Relaxed structures from a DFT study of Rh(cyclo[C(CHCH3)CHCHCHCH])(cod) adsorbed on Rh(111)

They can include metastable forms and reference structures, such as a clean host or a free molecule. Learned potentials proposed many of the starting structures, and made any amorphous part.

A slab (C15H20Rh101), relaxed in rev-vdW-DF2 with the first 50 atoms held:
136
Lattice="13.4753 0 0 -6.7377 11.67 0 0 0 25" pbc="T T F"
Rh 0 1.556 6
Rh 2.695 1.556 6
Rh 5.39 1.556 6
Rh 8.085 1.556 6
Rh 10.78 1.556 6
Rh -1.347 3.89 6
Rh 1.348 3.89 6
Rh 4.043 3.89 6
Rh 6.738 3.89 6
Rh 9.433 3.89 6
Rh -2.695 6.224 6
Rh 0 6.224 6
Rh 2.695 6.224 6
Rh 5.39 6.224 6
Rh 8.085 6.224 6
Rh -4.043 8.558 6
Rh -1.347 8.558 6
Rh 1.348 8.558 6
Rh 4.043 8.558 6
Rh 6.738 8.558 6
Rh -5.39 10.892 6
Rh -2.695 10.892 6
Rh 0 10.892 6
Rh 2.695 10.892 6
Rh 5.39 10.892 6
Rh 1.348 0.778 8.2
Rh 4.043 0.778 8.2
Rh 6.738 0.778 8.2
Rh 9.433 0.778 8.2
Rh 12.128 0.778 8.2
Rh 0 3.112 8.2
Rh 2.695 3.112 8.2
Rh 5.39 3.112 8.2
Rh 8.085 3.112 8.2
Rh 10.78 3.112 8.2
Rh -1.347 5.446 8.2
Rh 1.348 5.446 8.2
Rh 4.043 5.446 8.2
Rh 6.738 5.446 8.2
Rh 9.433 5.446 8.2
Rh -2.695 7.78 8.2
Rh 0 7.78 8.2
Rh 2.695 7.78 8.2
Rh 5.39 7.78 8.2
Rh 8.085 7.78 8.2
Rh -4.043 10.114 8.2
Rh -1.347 10.114 8.2
Rh 1.348 10.114 8.2
Rh 4.043 10.114 8.2
Rh 6.738 10.114 8.2
Rh 8.076 4.663 10.346
Rh 2.7 0.002 10.358
Rh 5.404 0 10.367
Rh 8.095 0.006 10.39
Rh 1.343 2.335 10.357
Rh 4.05 2.331 10.363
Rh 6.758 2.322 10.384
Rh 9.423 2.321 10.378
Rh 12.111 2.328 10.369
Rh -0.008 4.669 10.369
Rh 2.691 4.674 10.357
Rh 5.392 4.663 10.361
Rh 10.778 4.656 10.369
Rh -4.042 7.002 10.357
Rh -1.344 7.006 10.359
Rh 1.345 7.024 10.384
Rh 4.037 7.007 10.355
Rh 6.734 7.004 10.354
Rh -5.39 9.337 10.357
Rh -2.685 9.34 10.358
Rh 0.011 9.345 10.38
Rh 2.682 9.343 10.388
Rh 5.381 9.338 10.358
Rh 4.012 11.651 10.379
Rh 6.73 11.669 10.355
Rh 0.02 1.55 12.523
Rh 10.828 1.532 12.528
Rh 2.695 1.559 12.531
Rh 5.372 1.575 12.522
Rh 1.35 3.885 12.529
Rh 4.034 3.895 12.529
Rh 6.731 3.905 12.528
Rh 9.417 3.942 12.513
Rh -2.694 6.234 12.534
Rh -0.008 6.22 12.534
Rh 2.699 6.207 12.523
Rh 5.395 6.22 12.527
Rh 8.082 6.233 12.518
Rh -1.368 8.547 12.526
Rh 4.076 8.542 12.519
Rh -4.044 8.565 12.525
Rh 6.749 8.557 12.528
Rh -5.382 10.892 12.527
Rh -2.706 10.891 12.524
Rh 5.42 10.89 12.525
Rh -1.357 3.887 12.563
Rh 1.364 8.532 12.64
Rh -0.012 10.923 12.558
Rh 2.748 10.902 12.674
Rh 8.071 1.595 12.808
C 1.561 10.23 14.646
C 0.384 11.122 14.586
Rh 9.979 2.573 14.664
H -0.798 3.164 14.684
C 1.459 8.787 14.749
C 7.621 0.836 14.8
C 2.745 11.057 14.823
H -2.902 5.946 14.919
H 3.564 8.275 15.044
H 8.474 4.83 15.121
H 0.451 8.464 15.054
H -0.548 10.806 15.075
H 3.671 10.635 15.224
C 9.02 0.732 15.29
H 6.94 1.546 15.28
H 2.428 6.94 15.335
C 2.564 8.027 15.447
C -1.574 3.267 15.467
H 12.024 1.146 15.736
C 9.312 4.426 15.704
H -0.835 5.259 15.694
C -2.987 5.356 15.858
C 11.536 2.058 16.101
C -1.648 4.64 16.109
H 9.125 0.847 16.379
H 8.016 2.961 16.539
H 2.574 8.261 16.53
C 9.041 3.344 16.55
H -3.195 6.098 16.654
H -1.45 4.546 17.19
C 11.007 1.998 17.514
H 10.654 0.974 17.713
C 9.865 3.007 17.784
H 11.837 2.165 18.226
H 10.275 3.937 18.206
H 9.197 2.596 18.557

A slab (C15H20Rh101), relaxed in rev-vdW-DF2 with the first 50 atoms held:
136
Lattice="13.4753 0 0 -6.7377 11.67 0 0 0 25" pbc="T T F"
Rh 0 1.556 6
Rh 2.695 1.556 6
Rh 5.39 1.556 6
Rh 8.085 1.556 6
Rh 10.78 1.556 6
Rh -1.347 3.89 6
Rh 1.348 3.89 6
Rh 4.043 3.89 6
Rh 6.738 3.89 6
Rh 9.433 3.89 6
Rh -2.695 6.224 6
Rh 0 6.224 6
Rh 2.695 6.224 6
Rh 5.39 6.224 6
Rh 8.085 6.224 6
Rh -4.043 8.558 6
Rh -1.347 8.558 6
Rh 1.348 8.558 6
Rh 4.043 8.558 6
Rh 6.738 8.558 6
Rh -5.39 10.892 6
Rh -2.695 10.892 6
Rh 0 10.892 6
Rh 2.695 10.892 6
Rh 5.39 10.892 6
Rh 1.348 0.778 8.2
Rh 4.043 0.778 8.2
Rh 6.738 0.778 8.2
Rh 9.433 0.778 8.2
Rh 12.128 0.778 8.2
Rh 0 3.112 8.2
Rh 2.695 3.112 8.2
Rh 5.39 3.112 8.2
Rh 8.085 3.112 8.2
Rh 10.78 3.112 8.2
Rh -1.347 5.446 8.2
Rh 1.348 5.446 8.2
Rh 4.043 5.446 8.2
Rh 6.738 5.446 8.2
Rh 9.433 5.446 8.2
Rh -2.695 7.78 8.2
Rh 0 7.78 8.2
Rh 2.695 7.78 8.2
Rh 5.39 7.78 8.2
Rh 8.085 7.78 8.2
Rh -4.043 10.114 8.2
Rh -1.347 10.114 8.2
Rh 1.348 10.114 8.2
Rh 4.043 10.114 8.2
Rh 6.738 10.114 8.2
Rh 8.091 -0.001 10.359
Rh 10.793 0.006 10.392
Rh 1.336 2.324 10.37
Rh 4.033 2.326 10.362
Rh 6.744 2.33 10.358
Rh 9.454 2.321 10.387
Rh 12.126 2.325 10.379
Rh -2.696 4.668 10.359
Rh -0.003 4.663 10.355
Rh 2.693 4.665 10.354
Rh 5.391 4.668 10.355
Rh 8.088 4.661 10.361
Rh -4.049 7.013 10.361
Rh -1.351 7.004 10.358
Rh 1.349 7.003 10.357
Rh 4.049 7.007 10.357
Rh 6.742 7.011 10.36
Rh -2.695 9.344 10.35
Rh -0.002 9.337 10.36
Rh 2.702 9.343 10.363
Rh -5.394 9.354 10.408
Rh 5.388 9.357 10.368
Rh -4.062 11.661 10.385
Rh -1.356 11.666 10.364
Rh 6.735 11.669 10.374
Rh 0.018 1.609 12.548
Rh 2.735 1.577 12.521
Rh 5.399 1.554 12.533
Rh 8.078 1.551 12.529
Rh -1.35 3.929 12.523
Rh 1.362 3.921 12.522
Rh 4.05 3.889 12.529
Rh 6.738 3.88 12.523
Rh 9.433 3.892 12.528
Rh -2.689 6.232 12.529
Rh 0.005 6.232 12.527
Rh 2.698 6.224 12.528
Rh 5.378 6.205 12.53
Rh 8.088 6.19 12.531
Rh 4.037 8.533 12.529
Rh -1.353 8.558 12.525
Rh 1.344 8.551 12.53
Rh -2.694 10.876 12.533
Rh -0.008 10.889 12.531
Rh 2.667 10.871 12.53
Rh 6.738 8.502 12.559
Rh -4.039 8.554 12.58
Rh 5.382 10.842 12.586
Rh 10.767 1.56 12.678
Rh -5.397 10.906 12.759
C 0.121 1.382 14.631
C 1.152 0.335 14.731
C 12.287 0.725 14.665
Rh 8.099 7.699 14.671
C 5.773 10.949 14.673
C 11.019 1.409 14.799
C 7.234 10.733 14.769
H 6.094 5.904 14.992
H -2.929 6.551 15.006
H 2.149 0.529 15.13
H 0.269 2.37 15.079
H 11.136 2.458 15.108
H 9.261 4.557 15.129
H 2.943 11.371 15.071
H 5.071 10.266 15.16
H 7.661 9.851 15.269
H 8.947 1.282 15.409
C 9.878 0.703 15.497
C 6.83 6.274 15.721
C 9.66 6.564 15.661
H 5.714 8.085 15.845
C 9.129 5.2 16.022
H 7.208 4.213 16.154
C 6.608 7.572 16.223
H -3.373 8.587 16.189
C 7.637 5.193 16.418
C -4.056 7.75 16.385
H 10.1 0.57 16.573
H 9.747 4.747 16.823
H 7.523 5.298 17.509
C 7.169 8.114 17.518
H 7.033 9.208 17.516
C 8.666 7.79 17.705
H 8.788 6.829 18.227
H 6.581 7.739 18.378
H -4.354 8.552 18.357

A slab (C15H20Rh101), relaxed in rev-vdW-DF2 with the first 50 atoms held:
136
Lattice="13.4753 0 0 -6.7377 11.67 0 0 0 25" pbc="T T F"
Rh 0 1.556 6
Rh 2.695 1.556 6
Rh 5.39 1.556 6
Rh 8.085 1.556 6
Rh 10.78 1.556 6
Rh -1.347 3.89 6
Rh 1.348 3.89 6
Rh 4.043 3.89 6
Rh 6.738 3.89 6
Rh 9.433 3.89 6
Rh -2.695 6.224 6
Rh 0 6.224 6
Rh 2.695 6.224 6
Rh 5.39 6.224 6
Rh 8.085 6.224 6
Rh -4.043 8.558 6
Rh -1.347 8.558 6
Rh 1.348 8.558 6
Rh 4.043 8.558 6
Rh 6.738 8.558 6
Rh -5.39 10.892 6
Rh -2.695 10.892 6
Rh 0 10.892 6
Rh 2.695 10.892 6
Rh 5.39 10.892 6
Rh 1.348 0.778 8.2
Rh 4.043 0.778 8.2
Rh 6.738 0.778 8.2
Rh 9.433 0.778 8.2
Rh 12.128 0.778 8.2
Rh 0 3.112 8.2
Rh 2.695 3.112 8.2
Rh 5.39 3.112 8.2
Rh 8.085 3.112 8.2
Rh 10.78 3.112 8.2
Rh -1.347 5.446 8.2
Rh 1.348 5.446 8.2
Rh 4.043 5.446 8.2
Rh 6.738 5.446 8.2
Rh 9.433 5.446 8.2
Rh -2.695 7.78 8.2
Rh 0 7.78 8.2
Rh 2.695 7.78 8.2
Rh 5.39 7.78 8.2
Rh 8.085 7.78 8.2
Rh -4.043 10.114 8.2
Rh -1.347 10.114 8.2
Rh 1.348 10.114 8.2
Rh 4.043 10.114 8.2
Rh 6.738 10.114 8.2
Rh -0.005 4.67 10.345
Rh 0.011 0.004 10.364
Rh 5.383 0.005 10.374
Rh 8.076 0.001 10.363
Rh 10.778 -0.001 10.357
Rh -1.345 2.333 10.356
Rh 1.367 2.329 10.374
Rh 4.053 2.323 10.411
Rh 6.723 2.329 10.378
Rh 9.421 2.328 10.363
Rh 2.704 4.652 10.367
Rh 5.393 4.666 10.353
Rh 8.078 4.665 10.361
Rh 10.777 4.67 10.353
Rh -4.043 7.009 10.357
Rh -1.35 7.013 10.36
Rh 1.35 6.999 10.36
Rh 4.039 6.996 10.362
Rh 6.736 7 10.36
Rh -5.385 9.345 10.362
Rh -0.004 9.346 10.366
Rh 2.691 9.338 10.354
Rh 5.391 9.337 10.359
Rh -2.697 9.357 10.383
Rh -4.024 11.664 10.388
Rh -0.018 1.546 12.532
Rh 8.122 1.579 12.519
Rh 10.783 1.556 12.53
Rh -1.356 3.889 12.511
Rh 1.338 3.893 12.526
Rh 6.735 3.914 12.532
Rh 9.437 3.895 12.53
Rh -2.704 6.213 12.528
Rh -0.009 6.219 12.517
Rh 2.701 6.232 12.537
Rh 5.39 6.23 12.528
Rh 8.087 6.226 12.533
Rh -4.061 8.545 12.532
Rh -1.358 8.518 12.516
Rh 1.36 8.545 12.521
Rh 4.048 8.559 12.527
Rh 6.736 8.558 12.53
Rh -5.402 10.889 12.535
Rh 0.018 10.856 12.549
Rh 2.713 10.885 12.52
Rh 5.391 10.889 12.531
Rh 2.662 1.603 12.606
Rh 4.04 3.905 12.598
Rh 5.412 1.562 12.695
Rh -2.711 10.893 12.72
C 6.283 0.789 14.604
C -0.401 10.991 14.59
Rh 2.652 3.327 14.739
H 0.08 5.803 14.711
C -1.796 10.52 14.695
C 4.905 1.226 14.806
H 0.152 2.183 14.794
H 2.442 6.083 14.815
C -2.663 11.658 14.768
H 7.141 1.375 14.939
H 6.12 3.787 14.941
H -2.054 9.527 15.069
H 0.406 10.464 15.111
H -3.664 11.627 15.197
H -1.133 4.012 15.438
C 0.649 2.834 15.534
C 2.011 5.293 15.461
C 4.54 2.417 15.591
C 0.522 5.388 15.649
C 5.707 3.346 15.87
C -0.16 4.044 15.96
H 1.789 1.147 16.155
C 1.621 2.213 16.336
H 6.53 2.802 16.369
C 2.882 4.729 16.412
H 3.904 5.106 16.388
H 0.296 6.143 16.428
H 4.085 2.079 16.531
H 5.444 4.176 16.534
H -0.381 3.966 17.039
C 2.007 2.699 17.714
C 2.389 4.194 17.748
H 2.853 2.096 18.078
H 1.524 4.797 18.073
H 1.179 2.498 18.42
H 3.169 4.351 18.507

A slab (C15H20Rh101), relaxed in rev-vdW-DF2 with the first 50 atoms held:
136
Lattice="13.4753 0 0 -6.7377 11.67 0 0 0 25" pbc="T T F"
Rh 0 1.556 6
Rh 2.695 1.556 6
Rh 5.39 1.556 6
Rh 8.085 1.556 6
Rh 10.78 1.556 6
Rh -1.347 3.89 6
Rh 1.348 3.89 6
Rh 4.043 3.89 6
Rh 6.738 3.89 6
Rh 9.433 3.89 6
Rh -2.695 6.224 6
Rh 0 6.224 6
Rh 2.695 6.224 6
Rh 5.39 6.224 6
Rh 8.085 6.224 6
Rh -4.043 8.558 6
Rh -1.347 8.558 6
Rh 1.348 8.558 6
Rh 4.043 8.558 6
Rh 6.738 8.558 6
Rh -5.39 10.892 6
Rh -2.695 10.892 6
Rh 0 10.892 6
Rh 2.695 10.892 6
Rh 5.39 10.892 6
Rh 1.348 0.778 8.2
Rh 4.043 0.778 8.2
Rh 6.738 0.778 8.2
Rh 9.433 0.778 8.2
Rh 12.128 0.778 8.2
Rh 0 3.112 8.2
Rh 2.695 3.112 8.2
Rh 5.39 3.112 8.2
Rh 8.085 3.112 8.2
Rh 10.78 3.112 8.2
Rh -1.347 5.446 8.2
Rh 1.348 5.446 8.2
Rh 4.043 5.446 8.2
Rh 6.738 5.446 8.2
Rh 9.433 5.446 8.2
Rh -2.695 7.78 8.2
Rh 0 7.78 8.2
Rh 2.695 7.78 8.2
Rh 5.39 7.78 8.2
Rh 8.085 7.78 8.2
Rh -4.043 10.114 8.2
Rh -1.347 10.114 8.2
Rh 1.348 10.114 8.2
Rh 4.043 10.114 8.2
Rh 6.738 10.114 8.2
Rh 10.773 4.665 10.349
Rh 2.689 0.003 10.357
Rh 5.393 0.001 10.356
Rh 1.337 2.333 10.359
Rh 4.041 2.337 10.356
Rh 6.749 2.33 10.364
Rh 9.451 2.322 10.384
Rh 12.113 2.321 10.408
Rh -0.006 4.656 10.361
Rh 2.698 4.677 10.36
Rh 5.391 4.676 10.357
Rh 8.092 4.662 10.365
Rh -4.043 7 10.361
Rh -1.346 6.998 10.359
Rh 1.348 7.002 10.357
Rh 4.043 7.028 10.388
Rh 6.737 7.007 10.358
Rh -2.697 9.336 10.358
Rh 0.005 9.337 10.355
Rh 2.704 9.338 10.379
Rh 5.378 9.344 10.392
Rh 8.076 9.339 10.362
Rh 1.361 11.666 10.369
Rh 4.045 11.667 10.374
Rh 6.721 11.659 10.368
Rh 2.715 1.554 12.527
Rh 5.389 1.561 12.529
Rh 8.052 1.58 12.521
Rh 1.377 3.91 12.531
Rh 4.051 3.894 12.523
Rh 6.735 3.896 12.532
Rh 9.45 3.899 12.532
Rh -2.689 6.218 12.527
Rh -0.007 6.224 12.532
Rh 2.693 6.222 12.533
Rh 5.399 6.217 12.529
Rh 8.093 6.217 12.53
Rh 1.316 8.532 12.521
Rh 6.766 8.542 12.527
Rh -4.035 8.556 12.53
Rh -1.356 8.557 12.527
Rh -5.368 10.898 12.526
Rh -2.696 10.892 12.528
Rh -0.031 10.886 12.521
Rh 2.643 10.877 12.548
Rh 0.048 1.59 12.555
Rh -1.347 3.896 12.586
Rh 5.436 10.913 12.588
Rh 4.046 8.542 12.678
Rh 10.772 1.542 12.762
C 2.782 11.075 14.632
C 9.905 0.822 14.731
Rh 0.065 3.165 14.671
C 4.009 10.273 14.666
C 5.146 11.194 14.675
C 11.335 0.896 14.769
C 4.054 8.833 14.801
H 2.626 2.339 14.993
H -0.179 5.857 15.007
H 9.236 1.586 15.129
H 2.191 5.749 15.126
H 3.087 8.408 15.111
H 6.202 8.534 15.072
H 1.853 10.705 15.077
H 6.089 10.931 15.162
H 11.884 1.707 15.27
H 5.204 7.103 15.405
C 5.238 8.199 15.496
C 1.935 2.787 15.722
C 0.257 5.085 15.662
H 0.934 0.909 15.844
C 1.703 5.313 16.021
C 0.926 1.94 16.222
H 3.524 4.152 16.158
H -1.713 4.448 16.188
C 2.461 4.029 16.42
C -0.646 4.278 16.384
H 5.24 8.455 16.574
H 1.784 6.078 16.819
H -0.703 1.482 17.514
C 0.173 2.151 17.517
H 2.425 3.879 17.511
C -0.302 3.607 17.704
H 0.466 4.197 18.228
H 0.793 1.832 18.378
H -1.19 3.616 18.355
